Relaxed structures: β-Al0.25In0.25Ga1.5O3/β-Al1.5In0.25Ga0.25O3 on β-Al0.5Ga1.5O3(−201)

Each layer is strained to the substrate's lattice, and an alloy is one ordered cell. In a superlattice, the layers' middles were held while the interfaces relaxed.

A superlattice of the two layers (Al21Ga21In6O72), relaxed in r2SCAN:
120
Lattice="14.5983 0 0 0 3.007 0 5.8709 0 28.2118" pbc="T T T"
In 5.016 0 0.046
Al 2.149 1.504 0.037
O 10.622 1.504 0.94
O 12.894 0 0.994
O 3.076 0 1.084
O 8.301 0 1.239
O 0.784 1.504 1.3
O 5.742 1.504 1.259
Ga 14.52 0 1.89
Ga 7.445 1.504 1.865
Ga 10.878 1.504 2.787
Ga 3.311 0 2.94
O 10.04 0 3.414
O 2.489 1.504 3.584
O 7.359 1.504 3.714
O 12.476 1.504 3.682
O 4.939 0 3.8
O 14.803 0 3.758
Ga 13.08 0 4.747
In 8.441 0 4.814
Al 1.105 1.504 4.777
Ga 5.58 1.504 4.81
O 1.703 0 5.795
O 14.057 1.504 5.759
O 6.533 0 5.893
O 11.637 0 6.037
O 4.159 1.504 6.114
O 9.11 1.504 6.064
Ga 3.308 0 6.706
Ga 10.801 1.504 6.682
Ga 14.294 1.504 7.601
Ga 6.737 0 7.75
O 13.442 0 8.207
O 5.903 1.504 8.379
O 10.765 1.504 8.524
O 15.892 1.504 8.486
O 3.617 0 8.566
O 8.361 0 8.606
In 11.847 0 9.596
Ga 16.497 0 9.557
Al 4.516 1.504 9.57
Ga 8.995 1.504 9.621
O 5.111 0 10.598
O 2.871 1.504 10.555
O 9.942 0 10.676
O 15.046 0 10.826
O 7.567 1.504 10.906
O 12.503 1.504 10.851
Ga 14.197 1.504 11.441
Ga 6.72 0 11.501
Ga 3.139 1.504 12.393
Ga 10.15 0 12.525
O 16.877 0 12.994
O 9.317 1.504 13.142
O 4.734 1.504 13.29
O 14.143 1.504 13.279
O 7.051 0 13.36
O 11.761 0 13.401
In 15.227 0 14.331
Ga 5.365 0 14.354
Al 7.964 1.504 14.369
Ga 12.392 1.504 14.413
O 8.604 0 15.356
O 6.339 1.504 15.385
O 13.345 0 15.481
O 3.882 0 15.592
O 15.904 1.504 15.564
O 10.921 1.504 15.67
Ga 17.595 1.504 16.135
Al 10.162 0 16.183
Al 6.546 1.504 17.169
Al 13.547 0 17.272
O 5.749 0 17.672
O 12.756 1.504 17.778
O 10.388 0 17.978
O 8.084 1.504 18.029
O 17.465 1.504 17.975
O 15.102 0 18.109
In 4.025 0 18.968
Al 8.777 0 18.977
Al 11.354 1.504 18.982
Al 15.78 1.504 19.039
O 12.019 0 19.959
O 9.722 1.504 19.971
O 16.71 0 20.077
O 7.364 0 20.201
O 4.759 1.504 20.165
O 14.37 1.504 20.259
Ga 6.462 1.504 20.726
Al 13.599 0 20.771
Al 9.953 1.504 21.76
Al 16.944 0 21.866
O 9.167 0 22.28
O 16.165 1.504 22.388
O 13.799 0 22.574
O 6.284 1.504 22.57
O 11.492 1.504 22.629
O 18.505 0 22.705
In 7.443 0 23.591
Al 12.184 0 23.571
Al 14.766 1.504 23.594
Al 19.188 1.504 23.633
O 15.434 0 24.56
O 13.132 1.504 24.58
O 5.526 0 24.699
O 10.774 0 24.809
O 8.185 1.504 24.785
O 17.785 1.504 24.87
Al 17.009 0 25.379
Ga 9.887 1.504 25.369
Al 13.336 1.504 26.374
Al 5.761 0 26.496
O 12.555 0 26.895
O 19.577 1.504 27.029
O 17.193 0 27.182
O 9.731 1.504 27.215
O 14.875 1.504 27.231
O 7.332 0 27.321
Al 15.548 0 28.179
Al 18.145 1.504 28.198
